Relaxed structures from a DFT study of AlH3F adsorbed on Al-terminated Al3Ta(110)

They can include metastable forms and reference structures, such as a clean host or a free molecule. Learned potentials proposed many of the starting structures, and made any amorphous part.

A slab (Al67FH3Ta18), relaxed in rev-vdW-DF2 with the first 48 atoms held:
89
Lattice="10.8783 0 0 -2.7196 12.8247 0 0 0 25" pbc="T T F"
Al 1.36 2.138 6
Al 4.079 2.138 6
Al 6.799 2.138 6
Al 9.518 2.138 6
Al -1.36 6.412 6
Al 1.36 6.412 6
Al 4.079 6.412 6
Al 6.799 6.412 6
Al -1.36 10.687 6
Al 1.36 10.687 6
Al 4.079 10.687 6
Al 6.799 10.687 6
Al 0 0 7.36
Ta 2.72 0 7.36
Al 5.439 0 7.36
Ta 8.159 0 7.36
Ta 0 4.275 7.36
Al 2.72 4.275 7.36
Ta 5.439 4.275 7.36
Al 8.159 4.275 7.36
Al 0 8.55 7.36
Ta 2.72 8.55 7.36
Al 5.439 8.55 7.36
Ta 8.159 8.55 7.36
Al 1.36 2.138 8.72
Al 4.079 2.138 8.72
Al 6.799 2.138 8.72
Al 9.518 2.138 8.72
Al -1.36 6.412 8.72
Al 1.36 6.412 8.72
Al 4.079 6.412 8.72
Al 6.799 6.412 8.72
Al -1.36 10.687 8.72
Al 1.36 10.687 8.72
Al 4.079 10.687 8.72
Al 6.799 10.687 8.72
Ta 0 0 10.079
Al 2.72 0 10.079
Ta 5.439 0 10.079
Al 8.159 0 10.079
Al 0 4.275 10.079
Ta 2.72 4.275 10.079
Al 5.439 4.275 10.079
Ta 8.159 4.275 10.079
Ta 0 8.55 10.079
Al 2.72 8.55 10.079
Ta 5.439 8.55 10.079
Al 8.159 8.55 10.079
Al 1.362 2.129 11.402
Al 4.078 2.138 11.436
Al 6.8 2.139 11.429
Al 9.518 2.129 11.401
Al -1.36 6.422 11.4
Al 1.362 6.418 11.4
Al 4.079 6.414 11.424
Al 6.798 6.412 11.432
Al -1.36 10.686 11.42
Al 1.362 10.698 11.421
Al 4.082 10.685 11.425
Al 6.798 10.677 11.42
Ta 5.433 4.279 12.678
Ta 2.714 0.011 12.806
Ta 8.164 0.007 12.811
Ta 0.001 4.275 12.763
Ta 2.717 8.537 12.814
Ta 8.161 8.532 12.808
Al 2.717 4.272 12.927
Al 8.159 4.272 12.916
Al -0.002 8.56 13
Al 8.159 12.816 13.005
Al 5.438 0.08 13.117
Al 5.437 8.462 13.112
Al 1.349 2.145 14.03
Al 9.536 2.144 14.028
Al -1.351 6.404 14.025
Al 1.332 6.408 14.022
Al 4.03 6.333 14.15
Al -1.364 10.686 14.057
Al 1.365 10.693 14.059
Al 4.076 10.687 14.057
Al 6.789 10.68 14.056
Al 4.05 2.23 14.177
Al 6.834 2.226 14.158
Al 6.83 6.295 14.169
Al 5.467 4.235 15.393
H 4.297 2.924 15.826
H 6.655 2.976 15.814
H 6.684 5.526 15.806
F 4.215 5.552 15.887

A slab (Al67FH3Ta18), relaxed in rev-vdW-DF2 with the first 48 atoms held:
89
Lattice="10.8783 0 0 -2.7196 12.8247 0 0 0 25" pbc="T T F"
Al 1.36 2.138 6
Al 4.079 2.138 6
Al 6.799 2.138 6
Al 9.518 2.138 6
Al -1.36 6.412 6
Al 1.36 6.412 6
Al 4.079 6.412 6
Al 6.799 6.412 6
Al -1.36 10.687 6
Al 1.36 10.687 6
Al 4.079 10.687 6
Al 6.799 10.687 6
Al 0 0 7.36
Ta 2.72 0 7.36
Al 5.439 0 7.36
Ta 8.159 0 7.36
Ta 0 4.275 7.36
Al 2.72 4.275 7.36
Ta 5.439 4.275 7.36
Al 8.159 4.275 7.36
Al 0 8.55 7.36
Ta 2.72 8.55 7.36
Al 5.439 8.55 7.36
Ta 8.159 8.55 7.36
Al 1.36 2.138 8.72
Al 4.079 2.138 8.72
Al 6.799 2.138 8.72
Al 9.518 2.138 8.72
Al -1.36 6.412 8.72
Al 1.36 6.412 8.72
Al 4.079 6.412 8.72
Al 6.799 6.412 8.72
Al -1.36 10.687 8.72
Al 1.36 10.687 8.72
Al 4.079 10.687 8.72
Al 6.799 10.687 8.72
Ta 0 0 10.079
Al 2.72 0 10.079
Ta 5.439 0 10.079
Al 8.159 0 10.079
Al 0 4.275 10.079
Ta 2.72 4.275 10.079
Al 5.439 4.275 10.079
Ta 8.159 4.275 10.079
Ta 0 8.55 10.079
Al 2.72 8.55 10.079
Ta 5.439 8.55 10.079
Al 8.159 8.55 10.079
Al 1.359 2.14 11.413
Al 4.078 2.142 11.409
Al 6.793 2.139 11.407
Al 9.519 2.135 11.412
Al -1.355 6.419 11.416
Al 1.361 6.406 11.412
Al 4.079 6.409 11.416
Al 6.798 6.42 11.418
Al -1.365 10.687 11.426
Al 1.36 10.694 11.397
Al 4.083 10.689 11.399
Al 6.799 10.681 11.41
Ta 2.726 0.003 12.783
Ta 0.001 4.261 12.782
Ta 5.428 4.265 12.779
Ta 2.726 8.545 12.776
Ta 5.427 12.823 12.762
Al 0.038 8.597 12.938
Ta 8.181 8.568 12.923
Al 5.441 0.019 12.981
Al 8.144 4.221 12.994
Al 2.714 4.273 13.015
Al 5.434 8.546 13.036
Al -2.718 12.817 13.012
Al 4.074 2.13 14.048
Al 6.798 2.122 14.05
Al 9.509 6.296 14.037
Al 1.403 10.716 14.021
Al 4.041 10.708 14.018
Al 1.359 2.131 14.054
Al 9.514 2.122 14.056
Al 6.766 6.325 14.061
Al 1.357 6.415 14.051
Al 4.062 6.4 14.058
Al -1.26 10.776 14.129
Al 6.696 10.784 14.097
H 8.995 8.159 14.544
Al 7.925 9.159 15.702
H 6.804 10.483 15.824
F -1.519 10.29 15.941
H 7.716 8.211 16.953

A slab (Al67FH3Ta18), relaxed in rev-vdW-DF2 with the first 48 atoms held:
89
Lattice="10.8783 0 0 -2.7196 12.8247 0 0 0 25" pbc="T T F"
Al 1.36 2.138 6
Al 4.079 2.138 6
Al 6.799 2.138 6
Al 9.518 2.138 6
Al -1.36 6.412 6
Al 1.36 6.412 6
Al 4.079 6.412 6
Al 6.799 6.412 6
Al -1.36 10.687 6
Al 1.36 10.687 6
Al 4.079 10.687 6
Al 6.799 10.687 6
Al 0 0 7.36
Ta 2.72 0 7.36
Al 5.439 0 7.36
Ta 8.159 0 7.36
Ta 0 4.275 7.36
Al 2.72 4.275 7.36
Ta 5.439 4.275 7.36
Al 8.159 4.275 7.36
Al 0 8.55 7.36
Ta 2.72 8.55 7.36
Al 5.439 8.55 7.36
Ta 8.159 8.55 7.36
Al 1.36 2.138 8.72
Al 4.079 2.138 8.72
Al 6.799 2.138 8.72
Al 9.518 2.138 8.72
Al -1.36 6.412 8.72
Al 1.36 6.412 8.72
Al 4.079 6.412 8.72
Al 6.799 6.412 8.72
Al -1.36 10.687 8.72
Al 1.36 10.687 8.72
Al 4.079 10.687 8.72
Al 6.799 10.687 8.72
Ta 0 0 10.079
Al 2.72 0 10.079
Ta 5.439 0 10.079
Al 8.159 0 10.079
Al 0 4.275 10.079
Ta 2.72 4.275 10.079
Al 5.439 4.275 10.079
Ta 8.159 4.275 10.079
Ta 0 8.55 10.079
Al 2.72 8.55 10.079
Ta 5.439 8.55 10.079
Al 8.159 8.55 10.079
Al 1.361 2.141 11.415
Al 4.078 2.133 11.413
Al 6.799 2.135 11.411
Al 9.517 2.142 11.416
Al -1.359 6.41 11.43
Al 1.358 6.41 11.425
Al 4.078 6.415 11.4
Al 6.8 6.414 11.398
Al -1.358 10.684 11.415
Al 1.357 10.683 11.414
Al 4.08 10.691 11.412
Al 6.799 10.691 11.411
Ta 8.158 0.003 12.79
Ta -0.003 4.294 12.778
Ta 5.438 4.271 12.782
Ta 2.727 8.545 12.772
Ta 8.152 8.541 12.779
Ta 0 12.817 12.797
Al -0.001 0 13.008
Al 2.715 4.29 13.017
Al 8.161 4.293 13.011
Al 0.001 8.49 13.03
Al 5.438 8.562 12.982
Al 2.719 12.818 13.004
Al 4.074 2.136 14.05
Al 6.802 2.139 14.048
Al 4.091 6.429 14.023
Al 6.777 6.429 14.019
Al 4.078 10.677 14.049
Al 1.35 2.15 14.052
Al 9.527 2.155 14.052
Al -1.363 10.666 14.051
Al 1.358 10.663 14.054
Al 6.801 10.678 14.05
Al 1.39 6.4 14.161
Al 9.489 6.395 14.169
H 1.362 6.463 15.923
F -1.272 6.516 16.042
H 0.202 8.74 16.689
Al 0.173 7.161 16.927
H 0.253 6.443 18.337

A slab (Al67FH3Ta18), relaxed in rev-vdW-DF2 with the first 48 atoms held:
89
Lattice="10.8783 0 0 -2.7196 12.8247 0 0 0 25" pbc="T T F"
Al 1.36 2.138 6
Al 4.079 2.138 6
Al 6.799 2.138 6
Al 9.518 2.138 6
Al -1.36 6.412 6
Al 1.36 6.412 6
Al 4.079 6.412 6
Al 6.799 6.412 6
Al -1.36 10.687 6
Al 1.36 10.687 6
Al 4.079 10.687 6
Al 6.799 10.687 6
Al 0 0 7.36
Ta 2.72 0 7.36
Al 5.439 0 7.36
Ta 8.159 0 7.36
Ta 0 4.275 7.36
Al 2.72 4.275 7.36
Ta 5.439 4.275 7.36
Al 8.159 4.275 7.36
Al 0 8.55 7.36
Ta 2.72 8.55 7.36
Al 5.439 8.55 7.36
Ta 8.159 8.55 7.36
Al 1.36 2.138 8.72
Al 4.079 2.138 8.72
Al 6.799 2.138 8.72
Al 9.518 2.138 8.72
Al -1.36 6.412 8.72
Al 1.36 6.412 8.72
Al 4.079 6.412 8.72
Al 6.799 6.412 8.72
Al -1.36 10.687 8.72
Al 1.36 10.687 8.72
Al 4.079 10.687 8.72
Al 6.799 10.687 8.72
Ta 0 0 10.079
Al 2.72 0 10.079
Ta 5.439 0 10.079
Al 8.159 0 10.079
Al 0 4.275 10.079
Ta 2.72 4.275 10.079
Al 5.439 4.275 10.079
Ta 8.159 4.275 10.079
Ta 0 8.55 10.079
Al 2.72 8.55 10.079
Ta 5.439 8.55 10.079
Al 8.159 8.55 10.079
Al 1.36 2.139 11.416
Al 4.077 2.144 11.411
Al 6.793 2.135 11.412
Al 9.521 2.133 11.413
Al -1.353 6.412 11.409
Al 1.361 6.407 11.409
Al 4.08 6.41 11.413
Al 6.798 6.415 11.414
Al -1.364 10.687 11.402
Al 1.357 10.676 11.4
Al 4.082 10.687 11.427
Al 6.8 10.694 11.413
Ta 2.715 0.005 12.776
Ta 0.011 4.28 12.783
Ta 5.439 4.285 12.783
Ta 2.712 8.538 12.778
Ta 8.172 8.552 12.767
Al 2.679 12.764 12.924
Ta 5.416 12.821 12.891
Al 2.725 4.274 13.016
Al 8.177 4.332 12.992
Al 0.001 8.532 12.988
Al 5.441 8.552 13.026
Al -2.716 12.823 13.025
Al 4.083 2.131 14.048
Al 6.812 2.265 14.037
Al 1.366 6.417 14.046
Al -1.317 10.671 14.024
Al 1.329 10.661 14.031
Al 1.376 2.146 14.058
Al 9.549 2.207 14.055
Al -1.356 6.426 14.052
Al 4.084 6.415 14.054
Al 6.804 6.425 14.059
Al 3.994 10.586 14.135
Al 6.9 10.592 14.107
H 7.121 0.358 14.421
Al 5.548 12.194 15.598
H 6.715 10.936 15.833
H 4.24 11.061 15.832
F 8.351 0.425 16.894

A slab (Al67FH3Ta18), relaxed in rev-vdW-DF2 with the first 48 atoms held:
89
Lattice="10.8783 0 0 -2.7196 12.8247 0 0 0 25" pbc="T T F"
Al 1.36 2.138 6
Al 4.079 2.138 6
Al 6.799 2.138 6
Al 9.518 2.138 6
Al -1.36 6.412 6
Al 1.36 6.412 6
Al 4.079 6.412 6
Al 6.799 6.412 6
Al -1.36 10.687 6
Al 1.36 10.687 6
Al 4.079 10.687 6
Al 6.799 10.687 6
Al 0 0 7.36
Ta 2.72 0 7.36
Al 5.439 0 7.36
Ta 8.159 0 7.36
Ta 0 4.275 7.36
Al 2.72 4.275 7.36
Ta 5.439 4.275 7.36
Al 8.159 4.275 7.36
Al 0 8.55 7.36
Ta 2.72 8.55 7.36
Al 5.439 8.55 7.36
Ta 8.159 8.55 7.36
Al 1.36 2.138 8.72
Al 4.079 2.138 8.72
Al 6.799 2.138 8.72
Al 9.518 2.138 8.72
Al -1.36 6.412 8.72
Al 1.36 6.412 8.72
Al 4.079 6.412 8.72
Al 6.799 6.412 8.72
Al -1.36 10.687 8.72
Al 1.36 10.687 8.72
Al 4.079 10.687 8.72
Al 6.799 10.687 8.72
Ta 0 0 10.079
Al 2.72 0 10.079
Ta 5.439 0 10.079
Al 8.159 0 10.079
Al 0 4.275 10.079
Ta 2.72 4.275 10.079
Al 5.439 4.275 10.079
Ta 8.159 4.275 10.079
Ta 0 8.55 10.079
Al 2.72 8.55 10.079
Ta 5.439 8.55 10.079
Al 8.159 8.55 10.079
Al 1.363 2.132 11.399
Al 4.082 2.146 11.432
Al 6.798 2.14 11.445
Al 9.518 2.129 11.401
Al -1.361 6.414 11.41
Al 1.362 6.417 11.398
Al 4.079 6.41 11.439
Al 6.798 6.408 11.388
Al -1.361 10.686 11.414
Al 1.359 10.691 11.419
Al 4.079 10.685 11.42
Al 6.798 10.68 11.413
Ta 2.716 0.017 12.796
Ta 0 4.277 12.771
Ta 5.453 4.279 12.767
Ta 2.711 8.537 12.813
Ta 8.154 8.547 12.791
Ta 5.452 12.82 12.772
Al 2.721 4.279 12.935
Al 5.446 0.051 13.036
Al 8.169 4.23 12.983
Al -0.011 8.561 13
Al -2.717 12.812 12.992
Al 5.428 8.516 13.053
Al 1.334 2.136 14.025
Al 9.541 2.116 14.031
Al 1.32 6.421 14.018
Al 6.823 6.381 13.989
Al 9.51 6.401 14.045
Al 6.791 10.691 14.046
Al -1.355 10.697 14.054
Al 1.364 10.69 14.059
Al 4.079 10.693 14.058
Al 6.849 2.114 14.192
Al 4.032 2.186 14.171
Al 4.046 6.359 14.171
Al 5.295 4.093 15.597
H 6.466 2.256 15.78
H 4.121 2.778 15.838
F 4.083 5.591 15.847
H 6.171 4.379 16.892
